Relaxed structures from a DFT study of a Si vacancy near the interface of SiO2 on 4H-SiC(11-20)

They can include metastable forms and reference structures, such as a clean host or a free molecule. Learned potentials proposed many of the starting structures, and made any amorphous part.

A periodic cell (C80H4O57Si105, charge +1, net moment 1 μB), relaxed in r2SCAN:
246
Lattice="10.6618 0 0 0 10.0772 0 0.455 0.5969 26.1351" pbc="T T T"
C 8.102 2.128 0.534
Si 2.821 0.137 0.634
C 2.828 2.064 0.599
C 6.433 9.527 0.631
Si 8.132 0.229 0.72
Si 4.578 5.178 0.737
C 4.561 7.068 0.735
Si 1.014 2.628 0.765
Si 6.338 2.729 0.796
C 0.92 4.528 0.781
Si 9.911 5.363 0.795
C 10.041 7.231 0.756
Si 6.346 7.654 0.773
C 1.098 9.511 0.77
C 6.341 4.616 0.86
Si 1.172 7.67 0.897
Si 9.009 2.751 2.138
Si 5.486 0.091 2.192
Si 0.132 0.185 2.224
Si 3.697 2.636 2.194
C 3.663 4.54 2.241
C 3.699 9.577 2.237
C 9.029 9.678 2.234
C 5.466 2.001 2.281
C 0.111 2.067 2.263
C 9.002 4.651 2.28
Si 1.884 5.147 2.288
Si 3.689 7.676 2.3
Si 9.053 7.799 2.258
Si 7.226 5.287 2.361
C 1.968 7.016 2.394
C 7.221 7.21 2.428
C 2.784 2.048 3.741
C 8.121 2.107 3.722
C 6.433 9.439 3.731
Si 2.798 0.161 3.751
Si 8.152 0.203 3.763
Si 1 2.679 3.795
Si 6.337 2.683 3.787
C 1.001 4.557 3.819
C 6.3 4.609 3.819
Si 4.517 5.147 3.782
Si 9.9 5.227 3.81
C 9.918 7.127 3.787
Si 1.016 7.728 3.826
C 6.789 7.907 3.766
C 1.029 9.614 3.766
C 7.201 7.218 5.127
Si 0.136 0.183 5.312
C 5.465 2.029 5.298
C 0.118 2.071 5.325
Si 3.683 2.656 5.286
Si 9.003 2.714 5.295
C 3.663 4.57 5.323
C 8.99 4.61 5.323
Si 1.883 5.189 5.344
Si 7.215 5.273 5.298
C 1.896 7.085 5.34
Si 3.633 7.715 5.326
Si 9.023 7.765 5.297
C 3.704 9.582 5.266
C 9.027 9.646 5.302
Si 5.497 10.189 5.266
Si 2.8 0.158 6.84
Si 8.134 0.186 6.842
C 2.794 2.055 6.824
C 8.123 2.079 6.834
Si 6.35 2.691 6.843
C 6.349 4.599 6.838
C 4.586 7.095 6.786
C 9.896 7.114 6.838
Si 6.358 7.755 6.77
C 1.024 9.619 6.845
C 6.355 9.626 6.828
Si 1.009 2.687 6.864
C 1.006 4.575 6.871
Si 4.575 5.2 6.853
Si 9.891 5.218 6.86
Si 1.01 7.734 6.875
C 7.241 7.11 8.319
C 5.46 2.074 8.381
C 10.786 2.069 8.403
Si 3.681 2.686 8.375
Si 9.01 2.698 8.389
C 3.683 4.577 8.38
C 9.013 4.585 8.387
Si 1.906 5.208 8.405
Si 7.24 5.215 8.383
C 1.913 7.106 8.387
Si 3.686 7.731 8.363
Si 9.017 7.739 8.379
C 3.689 9.614 8.367
C 9.014 9.626 8.376
Si 5.464 10.255 8.374
Si 10.79 10.255 8.396
C 2.787 2.062 9.898
C 8.119 2.072 9.921
Si 6.344 2.694 9.937
C 1.025 4.582 9.94
C 6.357 4.584 9.922
Si 4.581 5.205 9.924
Si 9.911 5.215 9.924
C 4.588 7.1 9.875
C 9.915 7.11 9.909
Si 1.026 7.734 9.933
Si 6.363 7.734 9.886
C 1.013 9.625 9.928
C 6.346 9.623 9.907
Si 2.79 10.246 9.919
Si 8.123 10.254 9.92
Si 1.012 2.694 9.954
Si 3.668 2.684 11.437
C 7.274 7.111 11.42
Si 3.701 7.718 11.422
C 3.678 9.607 11.45
C 5.445 2.072 11.476
C 10.773 2.085 11.511
Si 9.002 2.697 11.467
C 3.694 4.567 11.457
C 9.031 4.585 11.453
Si 1.927 5.214 11.482
Si 7.254 5.213 11.461
C 1.926 7.108 11.455
Si 9.047 7.741 11.457
C 9.006 9.627 11.452
Si 5.443 10.256 11.455
Si 10.781 10.263 11.48
C 2.737 2.04 12.914
C 4.646 7.041 12.891
Si 6.381 7.744 12.947
C 8.085 2.053 12.995
Si 6.331 2.693 13.041
C 6.377 4.577 13.015
Si 4.595 5.163 13.009
Si 9.947 5.236 12.975
C 9.95 7.119 12.999
Si 1.071 7.748 13.017
C 0.998 9.624 13.011
C 6.305 9.634 12.985
Si 2.764 10.237 12.993
Si 8.084 10.233 12.992
Si 1.018 2.729 13.069
C 1.079 4.627 13.051
Si 3.567 2.598 14.445
Si 8.973 2.735 14.448
Si 3.855 7.684 14.398
C 9.035 4.615 14.48
Si 7.285 5.305 14.499
C 2.073 7.211 14.536
C 7.259 7.165 14.497
Si 9.018 7.707 14.531
C 3.721 9.525 14.482
C 8.987 9.562 14.47
Si 10.698 10.221 14.522
C 5.356 2.043 14.568
C 10.72 2.04 14.592
C 3.724 4.502 14.596
Si 1.991 5.331 14.608
Si 5.449 10.225 14.586
H 8.494 9.939 15.374
H 2.864 2.081 15.634
O 4.757 7.261 15.731
O 0.957 5.059 15.832
O 3.061 9.482 15.808
O 6.199 9.466 15.838
O 5.467 2.695 15.883
O 6.434 5.01 15.861
Si 10.011 5.316 15.923
O 9.698 6.928 15.854
O 0.561 9.466 15.871
O 8.446 2.341 15.967
O 0.334 2.435 15.999
Si 4.987 4.288 16.003
Si 6.293 7.819 15.98
Si 1.787 8.409 15.974
Si 9.678 2.805 16.951
O 9.593 4.426 17.224
O 4.364 4.616 17.444
O 6.929 7.483 17.44
O 1.672 7.612 17.364
O 9.678 2.061 18.349
Si 7.163 8.11 18.933
Si 4.559 4.278 19.006
Si 1.734 7.788 18.968
O 8.608 8.859 18.982
O 5.858 9.042 19.178
O 4.022 2.801 19.298
O 3.311 8.026 19.254
O 6.123 4.335 19.386
O 0.631 8.911 19.369
O 3.718 10.422 19.664
Si 9.315 2.105 19.92
O 3.743 5.307 19.922
O 1.399 6.468 19.858
Si 4.411 9.012 19.893
Si 9.832 9.2 20.01
O 7.764 2.447 20.161
O 7.205 7.073 20.171
Si 3.308 1.747 20.259
O 1.717 2.001 20.253
O 9.685 0.653 20.477
O 10.166 3.201 20.744
Si 6.886 3.695 20.664
Si 2.464 5.7 20.82
Si 0.99 2.978 21.314
O 1.74 4.402 21.436
O 7.756 4.856 21.36
O 9.714 8.392 21.401
O 4.604 8.636 21.457
Si 7.183 6.339 21.612
O 3.71 1.804 21.824
O 5.826 3.236 21.774
O 3.022 6.602 22.056
O 5.662 6.332 22.186
Si 4.421 7.346 22.414
Si 5.004 2.207 22.679
O 1.007 2.291 22.797
O 8.095 7.003 22.778
Si 8.985 8.35 22.831
O 5.885 0.909 23.012
O 7.998 9.582 23.162
Si 7.183 0.662 23.936
O 8.053 2.037 23.951
O 4.447 7.847 23.96
O 10.133 8.276 23.983
O 4.555 2.901 24.061
O 10.038 3.771 24.066
Si 0.854 3.122 24.168
O 2.224 4.008 24.366
O 7.579 4.579 24.472
Si 8.634 3.315 24.752
Si 3.645 3.66 25.13
Si 3.976 8.332 25.41
Si 10.307 8.986 25.412
O 6.481 10.468 25.409
Si 7.775 5.805 25.547
O 0.998 9.934 25.539
O 3.893 9.968 25.504
O 9.177 10.141 25.539
O 0.759 2.435 25.642
O 4.317 5.092 25.558
O 7.497 7.441 25.611
O 9.385 5.649 25.688
O 2.49 7.723 25.736
H 6.008 2.92 25.767
H 1.895 5.527 26.044

A periodic cell (C80H4O57Si105, net moment 2 μB), relaxed in r2SCAN:
246
Lattice="10.6618 0 0 0 10.0772 0 0.455 0.5969 26.1351" pbc="T T T"
C 8.068 2.147 0.532
Si 2.752 0.187 0.614
C 2.785 2.112 0.589
C 4.491 7.11 0.637
C 6.368 9.558 0.604
Si 8.072 0.243 0.721
Si 4.533 5.223 0.716
Si 6.276 7.668 0.672
Si 0.98 2.666 0.776
Si 6.299 2.768 0.784
C 0.893 4.561 0.794
C 6.304 4.645 0.845
Si 9.876 5.381 0.816
C 9.967 7.252 0.796
C 1.035 9.542 0.767
Si 1.111 7.698 0.918
Si 5.402 0.169 2.138
Si 0.084 0.198 2.236
Si 3.669 2.7 2.189
Si 8.974 2.756 2.151
C 3.664 4.593 2.247
Si 3.684 7.753 2.231
C 3.629 9.648 2.177
C 8.975 9.685 2.232
C 0.08 2.086 2.271
C 5.432 2.058 2.264
C 8.97 4.666 2.295
Si 1.883 5.188 2.299
Si 8.946 7.809 2.3
Si 7.184 5.298 2.361
C 1.939 7.057 2.394
C 7.091 7.221 2.351
C 6.145 7.909 3.401
Si 2.776 0.183 3.742
C 2.77 2.078 3.738
C 8.092 2.071 3.73
C 4.756 7.216 3.694
C 6.296 9.456 3.655
Si 8.074 0.158 3.757
Si 0.987 2.702 3.8
Si 6.329 2.69 3.79
C 0.989 4.586 3.827
C 6.334 4.581 3.839
Si 9.87 5.236 3.833
Si 4.604 5.262 3.769
C 0.999 9.624 3.766
C 9.807 7.137 3.857
Si 0.987 7.738 3.855
Si 0.123 0.176 5.31
C 5.465 2.026 5.304
C 0.121 2.064 5.331
Si 3.689 2.688 5.28
Si 9.001 2.679 5.302
C 3.701 4.596 5.3
Si 1.921 5.212 5.336
C 1.963 7.107 5.329
Si 3.771 7.745 5.268
C 3.681 9.62 5.279
C 9 9.65 5.303
Si 5.464 10.191 5.253
C 9.015 4.568 5.353
Si 7.224 5.157 5.385
Si 8.932 7.773 5.443
Si 2.808 0.167 6.828
Si 8.134 0.178 6.847
C 2.805 2.064 6.826
Si 4.604 5.201 6.843
C 4.698 7.094 6.776
Si 6.55 7.699 6.765
C 1.028 9.615 6.844
C 6.374 9.596 6.804
C 8.133 2.06 6.854
Si 6.351 2.646 6.861
Si 1.026 2.686 6.863
C 6.349 4.521 6.902
C 1.038 4.573 6.871
Si 9.925 5.2 6.873
C 9.947 7.094 6.877
Si 1.065 7.726 6.86
Si 3.763 7.713 8.339
C 5.47 2.031 8.399
C 10.805 2.056 8.407
Si 3.699 2.674 8.371
Si 9.03 2.678 8.393
C 3.712 4.567 8.383
C 9.043 4.562 8.402
Si 1.94 5.199 8.401
Si 7.267 5.18 8.407
C 1.971 7.095 8.381
C 7.301 7.071 8.377
Si 9.065 7.714 8.409
C 3.705 9.597 8.36
C 9.032 9.606 8.381
Si 0.146 10.24 8.391
Si 5.479 10.215 8.362
C 2.809 2.045 9.9
C 8.139 2.049 9.93
Si 6.362 2.665 9.94
C 1.054 4.566 9.943
C 6.381 4.554 9.943
Si 4.609 5.189 9.922
Si 9.942 5.196 9.929
C 4.625 7.083 9.885
C 9.965 7.091 9.932
Si 1.075 7.718 9.926
Si 6.397 7.709 9.9
C 1.038 9.609 9.928
C 6.37 9.597 9.908
Si 2.817 10.227 9.908
Si 8.145 10.232 9.919
Si 1.035 2.678 9.951
Si 3.69 2.664 11.434
C 7.309 7.089 11.437
Si 3.734 7.698 11.419
C 3.702 9.588 11.449
C 5.466 2.048 11.484
C 10.796 2.067 11.515
Si 9.025 2.677 11.466
C 3.72 4.548 11.46
C 9.058 4.565 11.461
Si 1.955 5.196 11.479
Si 7.281 5.191 11.469
C 1.961 7.091 11.459
Si 9.081 7.721 11.464
C 9.031 9.608 11.456
Si 5.466 10.234 11.451
Si 10.807 10.244 11.474
C 2.758 2.021 12.916
C 4.675 7.022 12.895
C 8.106 2.034 12.998
Si 6.352 2.673 13.042
C 6.401 4.556 13.025
Si 4.621 5.144 13.005
Si 9.973 5.218 12.976
C 9.979 7.1 13.01
Si 1.099 7.73 13.012
Si 6.41 7.724 12.952
C 1.022 9.606 13.011
C 6.329 9.614 12.986
Si 2.789 10.218 12.988
Si 8.107 10.213 12.989
Si 1.04 2.712 13.069
C 1.104 4.609 13.053
Si 3.588 2.58 14.442
Si 8.993 2.719 14.446
Si 3.88 7.665 14.396
C 9.059 4.598 14.484
Si 7.308 5.286 14.504
C 7.285 7.146 14.504
C 2.098 7.192 14.535
Si 9.044 7.689 14.534
C 3.743 9.506 14.48
C 9.01 9.545 14.471
Si 10.719 10.206 14.514
C 5.376 2.025 14.571
C 10.738 2.024 14.596
C 3.746 4.484 14.591
Si 2.014 5.312 14.604
Si 5.471 10.206 14.582
H 8.518 9.924 15.375
H 2.886 2.068 15.634
O 4.778 7.244 15.733
O 0.982 5.039 15.833
O 6.22 9.449 15.839
O 3.082 9.463 15.808
O 5.487 2.679 15.886
O 6.455 4.993 15.868
Si 10.036 5.299 15.923
O 9.722 6.91 15.861
O 0.583 9.456 15.867
O 8.457 2.329 15.964
O 0.344 2.411 16.011
Si 5.005 4.272 15.995
Si 6.313 7.802 15.977
Si 1.803 8.394 15.962
Si 9.684 2.79 16.952
O 9.615 4.412 17.227
O 4.364 4.609 17.426
O 6.945 7.466 17.439
O 1.658 7.599 17.351
O 9.647 2.054 18.355
Si 7.148 8.107 18.928
Si 4.542 4.288 18.991
Si 1.708 7.79 18.951
O 8.588 8.863 18.996
O 5.838 9.04 19.139
O 3.279 8.053 19.231
O 3.95 2.839 19.302
O 6.108 4.311 19.366
O 0.604 8.91 19.358
O 3.728 10.45 19.619
O 1.378 6.461 19.825
Si 9.293 2.108 19.928
O 3.749 5.353 19.887
Si 4.394 9.028 19.858
Si 9.815 9.203 20.021
O 7.744 2.448 20.187
O 7.167 7.074 20.166
Si 3.277 1.748 20.252
O 1.68 1.961 20.26
O 9.668 0.657 20.484
O 10.153 3.21 20.734
Si 6.853 3.697 20.668
Si 2.453 5.702 20.782
Si 0.975 2.972 21.309
O 1.757 4.382 21.379
O 7.712 4.867 21.36
O 9.712 8.398 21.412
O 4.582 8.651 21.418
Si 7.143 6.352 21.614
O 3.683 1.789 21.813
O 5.765 3.262 21.758
O 2.985 6.617 22.014
O 5.624 6.361 22.19
Si 4.373 7.373 22.388
Si 4.966 2.22 22.676
O 0.983 2.315 22.799
O 8.071 7.017 22.758
Si 8.96 8.363 22.836
O 5.877 0.939 22.978
O 7.974 9.603 23.132
Si 7.167 0.686 23.92
O 8.041 2.058 23.936
O 4.336 7.905 23.909
O 4.5 2.911 24.049
O 10.086 8.281 24.003
O 10.007 3.798 24.052
Si 0.824 3.156 24.17
O 2.19 4.047 24.345
O 7.557 4.595 24.46
Si 8.61 3.333 24.756
Si 3.604 3.689 25.126
Si 3.888 8.373 25.375
Si 10.24 8.995 25.438
O 6.432 10.496 25.37
O 4.289 5.117 25.531
Si 7.743 5.824 25.535
O 7.439 7.453 25.511
O 0.908 9.968 25.549
O 3.807 10.014 25.469
O 9.099 10.144 25.531
O 0.726 2.478 25.643
O 9.352 5.667 25.701
O 2.4 7.768 25.724
H 5.982 2.937 25.752
H 1.862 5.555 26.052

A periodic cell (C80H4O57Si105, net moment 2 μB), relaxed in r2SCAN:
246
Lattice="10.6618 0 0 0 10.0772 0 0.455 0.5969 26.1351" pbc="T T T"
C 8.087 2.125 0.537
C 6.37 9.535 0.542
Si 2.763 0.162 0.641
C 2.8 2.082 0.598
Si 8.065 0.219 0.733
Si 4.561 5.194 0.721
C 4.535 7.082 0.657
Si 0.996 2.639 0.782
Si 6.319 2.741 0.772
C 0.921 4.542 0.799
C 6.327 4.609 0.832
Si 9.908 5.363 0.817
C 10 7.235 0.802
Si 6.307 7.648 0.754
C 1.032 9.52 0.791
Si 1.154 7.677 0.939
Si 5.423 0.186 2.031
Si 3.681 2.678 2.188
Si 8.996 2.734 2.151
C 3.68 4.559 2.244
C 3.671 9.619 2.195
Si 0.056 0.175 2.265
C 0.092 2.059 2.276
C 5.445 2.055 2.254
C 9.006 4.63 2.287
Si 1.913 5.171 2.301
Si 7.221 5.223 2.342
Si 3.782 7.72 2.274
Si 8.97 7.782 2.312
C 8.893 9.665 2.301
C 2.023 7.043 2.405
C 7.135 7.132 2.437
Si 2.817 0.173 3.743
C 2.788 2.064 3.743
C 8.109 2.102 3.735
Si 1.002 2.683 3.801
Si 6.337 2.684 3.786
C 6.337 4.543 3.82
C 1.013 4.566 3.825
Si 4.593 5.191 3.782
Si 9.906 5.217 3.817
C 4.82 7.114 3.772
C 9.922 7.118 3.797
C 6.369 7.388 3.795
Si 1.046 7.728 3.836
C 1.026 9.616 3.771
Si 7.969 0.223 3.859
C 7.147 7.111 5.138
C 3.785 9.618 5.245
Si 0.125 0.167 5.307
Si 5.61 0.203 5.267
C 0.119 2.058 5.33
C 5.467 2.079 5.324
Si 3.687 2.685 5.292
Si 9.008 2.694 5.301
C 3.692 4.576 5.316
C 9.013 4.58 5.336
Si 1.923 5.209 5.337
Si 7.229 5.193 5.323
C 1.971 7.108 5.334
Si 3.78 7.73 5.284
Si 8.976 7.736 5.28
C 8.996 9.622 5.314
Si 2.844 0.167 6.813
C 2.803 2.06 6.829
C 8.13 2.062 6.848
C 4.592 7.099 6.843
C 9.897 7.108 6.824
Si 1.04 7.729 6.847
Si 6.354 7.726 6.786
C 1.048 9.617 6.834
C 6.376 9.609 6.849
Si 8.145 0.167 6.864
Si 1.022 2.686 6.861
Si 6.357 2.691 6.861
C 1.027 4.578 6.868
C 6.357 4.576 6.868
Si 4.583 5.205 6.854
Si 9.91 5.21 6.859
C 7.261 7.103 8.335
C 5.466 2.06 8.395
C 10.799 2.065 8.407
Si 3.689 2.684 8.374
Si 9.023 2.689 8.389
C 3.695 4.573 8.389
C 9.03 4.577 8.393
Si 1.919 5.207 8.402
Si 7.255 5.208 8.39
C 1.918 7.104 8.39
Si 3.699 7.724 8.369
Si 9.036 7.729 8.375
C 3.698 9.612 8.37
C 9.04 9.617 8.39
Si 0.155 10.248 8.388
Si 5.472 10.242 8.379
C 2.797 2.057 9.905
C 8.13 2.064 9.928
Si 6.354 2.686 9.939
C 1.037 4.576 9.945
C 6.369 4.577 9.931
Si 4.592 5.202 9.925
Si 9.924 5.208 9.924
C 4.598 7.097 9.893
C 9.929 7.103 9.915
Si 1.039 7.729 9.929
Si 6.375 7.727 9.891
C 1.028 9.62 9.933
C 6.36 9.615 9.918
Si 2.804 10.242 9.914
Si 8.139 10.246 9.923
Si 1.024 2.689 9.954
Si 3.678 2.678 11.438
C 7.287 7.104 11.429
Si 3.714 7.712 11.427
C 5.455 2.065 11.484
C 10.783 2.08 11.517
Si 9.013 2.69 11.467
C 3.705 4.561 11.463
C 9.043 4.578 11.458
Si 1.938 5.209 11.48
Si 7.265 5.206 11.463
C 1.938 7.103 11.459
Si 9.059 7.734 11.456
C 3.69 9.602 11.454
C 9.019 9.621 11.46
Si 5.455 10.249 11.457
Si 10.794 10.257 11.478
C 2.745 2.034 12.92
C 4.658 7.035 12.9
Si 6.393 7.738 12.95
C 8.094 2.047 12.999
Si 6.34 2.687 13.043
C 6.387 4.571 13.021
Si 4.606 5.158 13.008
Si 9.958 5.23 12.974
C 9.961 7.113 13.003
Si 1.082 7.742 13.013
C 1.009 9.619 13.015
C 6.316 9.629 12.992
Si 2.776 10.231 12.992
Si 8.095 10.226 12.993
Si 1.027 2.724 13.072
C 1.09 4.621 13.054
Si 3.576 2.593 14.446
Si 8.981 2.731 14.448
Si 3.867 7.678 14.401
C 9.045 4.61 14.482
Si 7.295 5.299 14.5
C 2.083 7.205 14.535
C 7.27 7.159 14.502
Si 9.03 7.701 14.531
C 3.732 9.519 14.484
C 8.998 9.556 14.474
Si 10.707 10.216 14.521
C 5.365 2.038 14.573
C 10.725 2.035 14.601
C 3.733 4.497 14.596
Si 2 5.324 14.606
Si 5.459 10.219 14.587
H 8.506 9.932 15.379
H 2.875 2.08 15.639
O 4.767 7.258 15.738
O 0.967 5.05 15.833
O 3.069 9.476 15.81
O 6.208 9.462 15.843
O 5.475 2.693 15.888
O 6.444 5.006 15.864
Si 10.022 5.31 15.922
O 9.71 6.922 15.856
O 0.57 9.463 15.873
O 8.442 2.342 15.966
O 0.329 2.422 16.017
Si 4.995 4.286 15.998
Si 6.303 7.814 15.979
Si 1.793 8.404 15.965
Si 9.667 2.803 16.957
O 9.599 4.425 17.226
O 1.669 7.599 17.35
O 4.368 4.621 17.436
O 6.939 7.48 17.441
O 9.628 2.067 18.36
Si 1.736 7.785 18.95
Si 7.161 8.114 18.932
Si 4.559 4.276 18.996
O 8.613 8.85 18.991
O 3.314 8.03 19.223
O 5.859 9.057 19.157
O 3.992 2.81 19.281
O 6.127 4.31 19.368
O 0.636 8.912 19.351
O 3.71 10.429 19.628
O 1.402 6.461 19.83
Si 9.294 2.1 19.939
O 3.756 5.316 19.91
Si 4.408 9.021 19.866
Si 9.844 9.192 20.013
Si 3.292 1.745 20.242
O 1.699 1.986 20.245
O 7.748 2.439 20.22
O 7.178 7.08 20.169
O 9.684 0.645 20.476
O 10.159 3.197 20.746
Si 6.866 3.704 20.678
Si 2.464 5.696 20.798
Si 0.986 2.97 21.313
O 1.745 4.391 21.403
O 7.733 4.875 21.359
O 9.761 8.372 21.398
O 4.59 8.645 21.426
Si 7.162 6.358 21.618
O 3.701 1.798 21.802
O 5.769 3.295 21.772
O 3.004 6.61 22.026
O 5.645 6.362 22.197
Si 4.391 7.369 22.401
Si 4.987 2.218 22.665
O 1.008 2.294 22.796
O 8.089 7.028 22.763
Si 9.007 8.357 22.822
O 5.918 0.939 22.912
O 8.047 9.624 23.075
Si 7.195 0.666 23.867
O 8.049 2.046 23.947
O 4.365 7.895 23.925
O 10.03 3.769 24.05
O 10.116 8.272 24.003
O 4.522 2.865 24.06
Si 0.848 3.129 24.171
O 2.216 4.017 24.349
O 7.59 4.588 24.462
Si 8.633 3.317 24.761
Si 3.627 3.656 25.133
O 6.462 10.361 25.279
Si 3.928 8.356 25.399
Si 10.276 8.975 25.445
O 4.314 5.084 25.538
Si 7.783 5.809 25.549
O 3.821 9.995 25.498
O 0.745 2.454 25.645
O 7.516 7.444 25.606
O 0.953 9.937 25.556
O 9.151 10.133 25.564
H 6.011 2.879 25.744
O 9.393 5.636 25.698
O 2.442 7.745 25.746
H 1.893 5.53 26.055

A periodic cell (C80H4O57Si105, charge -1, net moment 3 μB), relaxed in r2SCAN:
246
Lattice="10.6618 0 0 0 10.0772 0 0.455 0.5969 26.1351" pbc="T T T"
C 8.107 2.124 0.538
Si 2.827 0.142 0.637
C 2.826 2.068 0.587
C 6.437 9.52 0.643
Si 8.133 0.217 0.73
Si 4.569 5.197 0.748
C 4.563 7.075 0.67
Si 1.025 2.632 0.781
Si 6.337 2.732 0.813
C 0.927 4.524 0.791
Si 9.925 5.357 0.811
C 10.06 7.224 0.761
Si 6.332 7.642 0.776
C 1.103 9.507 0.77
C 6.343 4.616 0.87
Si 1.209 7.662 0.92
Si 5.468 0.086 2.197
Si 0.146 0.173 2.233
Si 3.7 2.648 2.199
Si 9.018 2.745 2.15
C 3.67 4.521 2.24
C 3.69 9.606 2.203
C 9.037 9.669 2.236
C 5.473 1.998 2.286
C 0.118 2.059 2.27
C 9.009 4.645 2.289
Si 1.916 5.147 2.298
Si 9.062 7.787 2.264
Si 7.223 5.279 2.382
C 2.006 7.009 2.399
C 7.229 7.203 2.429
Si 3.793 7.657 2.386
Si 2.822 0.15 3.748
C 2.79 2.043 3.745
C 8.125 2.092 3.726
C 6.429 9.426 3.736
Si 8.147 0.19 3.764
Si 1.017 2.676 3.799
Si 6.337 2.694 3.791
C 1.012 4.55 3.825
C 6.309 4.585 3.828
Si 9.916 5.222 3.814
Si 4.528 5.283 3.786
C 9.935 7.121 3.791
Si 1.056 7.708 3.832
C 6.798 7.893 3.77
C 1.043 9.603 3.77
C 7.213 7.209 5.135
Si 3.703 7.67 5.206
Si 0.148 0.17 5.307
C 5.47 2.022 5.303
C 0.125 2.062 5.33
Si 3.685 2.665 5.287
Si 9.011 2.706 5.29
C 3.67 4.541 5.328
C 9 4.601 5.329
Si 1.909 5.189 5.344
Si 7.217 5.261 5.287
Si 9.031 7.753 5.296
C 3.7 9.598 5.292
C 9.034 9.637 5.304
Si 5.48 10.181 5.265
C 1.904 7.077 5.359
Si 8.133 0.176 6.833
C 2.792 2.048 6.838
C 8.127 2.07 6.837
Si 6.35 2.688 6.831
C 6.353 4.592 6.841
Si 4.57 5.208 6.834
C 4.583 7.097 6.818
C 9.902 7.107 6.849
Si 6.342 7.741 6.765
C 6.359 9.618 6.831
Si 2.812 10.228 6.824
Si 1.019 2.682 6.861
C 1.009 4.567 6.877
Si 9.901 5.213 6.855
Si 1.03 7.721 6.859
C 1.027 9.61 6.85
C 7.245 7.104 8.327
Si 3.699 7.721 8.345
C 5.461 2.068 8.383
C 10.786 2.061 8.408
Si 3.679 2.683 8.364
Si 9.013 2.69 8.379
C 3.688 4.572 8.386
C 9.015 4.577 8.391
Si 1.913 5.205 8.395
Si 7.24 5.21 8.371
C 1.919 7.1 8.396
Si 9.019 7.73 8.37
C 3.691 9.608 8.374
C 9.016 9.619 8.378
Si 5.462 10.247 8.362
Si 10.796 10.245 8.383
C 2.789 2.055 9.903
C 8.119 2.064 9.923
Si 1.014 2.687 9.944
Si 6.343 2.689 9.925
C 1.027 4.574 9.943
C 6.359 4.577 9.924
Si 4.582 5.203 9.914
Si 9.914 5.208 9.914
C 4.589 7.095 9.89
C 9.919 7.103 9.913
Si 1.033 7.727 9.921
Si 6.362 7.726 9.877
C 1.015 9.618 9.931
C 6.348 9.617 9.909
Si 2.795 10.238 9.906
Si 8.124 10.246 9.909
Si 3.668 2.677 11.429
C 7.278 7.104 11.422
Si 3.706 7.71 11.417
Si 9.05 7.734 11.447
Si 5.445 10.248 11.445
C 5.446 2.065 11.476
C 10.773 2.078 11.513
Si 9.003 2.69 11.457
C 3.696 4.56 11.46
C 9.034 4.578 11.454
Si 1.929 5.207 11.472
Si 7.256 5.207 11.45
C 1.929 7.102 11.458
C 3.68 9.601 11.453
C 9.008 9.621 11.452
Si 10.784 10.255 11.469
C 2.737 2.033 12.916
C 4.649 7.034 12.898
Si 6.384 7.737 12.939
C 8.085 2.046 12.995
Si 6.331 2.686 13.031
C 6.378 4.57 13.014
Si 4.597 5.157 12.999
Si 9.949 5.229 12.965
C 9.953 7.112 12.999
Si 1.074 7.741 13.007
C 1 9.617 13.011
C 6.306 9.627 12.984
Si 2.767 10.229 12.986
Si 8.085 10.225 12.982
Si 1.019 2.722 13.06
C 1.081 4.62 13.051
Si 3.568 2.592 14.439
Si 8.973 2.729 14.441
Si 3.859 7.677 14.396
C 9.036 4.609 14.478
Si 7.285 5.298 14.49
C 2.075 7.204 14.534
C 7.261 7.159 14.494
Si 9.021 7.7 14.521
C 3.722 9.519 14.481
C 8.989 9.556 14.466
Si 10.699 10.215 14.511
C 5.356 2.037 14.564
C 10.718 2.034 14.589
C 3.725 4.496 14.593
Si 1.991 5.324 14.599
Si 5.451 10.217 14.576
H 8.496 9.932 15.371
H 2.873 2.079 15.636
O 4.76 7.259 15.737
O 0.959 5.054 15.83
O 3.061 9.476 15.81
O 6.201 9.462 15.836
O 5.475 2.691 15.88
O 6.437 5.006 15.859
Si 10.013 5.312 15.913
O 9.699 6.923 15.852
O 0.561 9.465 15.867
O 8.447 2.339 15.966
O 0.335 2.427 16.001
Si 4.99 4.282 15.992
Si 6.298 7.814 15.97
Si 1.784 8.405 15.961
Si 9.679 2.804 16.946
O 9.598 4.425 17.221
O 4.369 4.609 17.435
O 6.943 7.479 17.43
O 1.653 7.608 17.353
O 9.674 2.066 18.349
Si 7.163 8.108 18.924
Si 4.559 4.286 18.999
Si 1.723 7.792 18.953
O 8.604 8.865 18.985
O 5.854 9.04 19.146
O 3.297 8.05 19.223
O 3.989 2.829 19.309
O 6.125 4.321 19.375
O 0.62 8.912 19.363
O 3.737 10.443 19.622
O 1.398 6.466 19.835
Si 9.319 2.115 19.923
O 3.758 5.345 19.893
Si 4.408 9.023 19.864
Si 9.826 9.203 20.02
O 7.771 2.459 20.167
O 7.196 7.072 20.157
Si 3.309 1.744 20.265
O 1.714 1.972 20.266
O 9.684 0.66 20.472
O 10.181 3.207 20.736
Si 6.877 3.698 20.671
Si 2.471 5.707 20.797
Si 1.001 2.972 21.322
O 1.769 4.39 21.392
O 7.739 4.869 21.356
O 9.718 8.399 21.407
O 4.596 8.646 21.421
Si 7.168 6.354 21.612
O 3.725 1.775 21.82
O 5.805 3.235 21.76
O 3.01 6.621 22.023
O 5.644 6.353 22.165
Si 4.403 7.372 22.405
Si 5.005 2.203 22.695
O 1.016 2.302 22.801
O 8.088 7.023 22.76
Si 8.988 8.363 22.848
O 5.906 0.92 23.011
O 8.005 9.601 23.146
O 4.404 7.895 23.919
Si 7.199 0.673 23.958
O 8.062 2.051 23.95
O 10.038 3.769 24.049
O 10.135 8.28 23.988
O 4.541 2.911 24.05
Si 0.859 3.136 24.183
O 2.23 4.018 24.348
O 7.593 4.591 24.475
Si 8.642 3.324 24.776
Si 3.644 3.668 25.148
Si 3.982 8.344 25.415
Si 10.314 8.979 25.435
O 6.489 10.468 25.411
O 4.333 5.093 25.545
O 0.984 9.95 25.543
O 3.885 9.985 25.484
O 9.167 10.129 25.536
O 0.755 2.451 25.647
Si 7.786 5.803 25.577
O 7.537 7.44 25.616
O 9.399 5.626 25.701
O 2.486 7.735 25.721
H 6.02 2.927 25.771
H 1.905 5.529 26.058
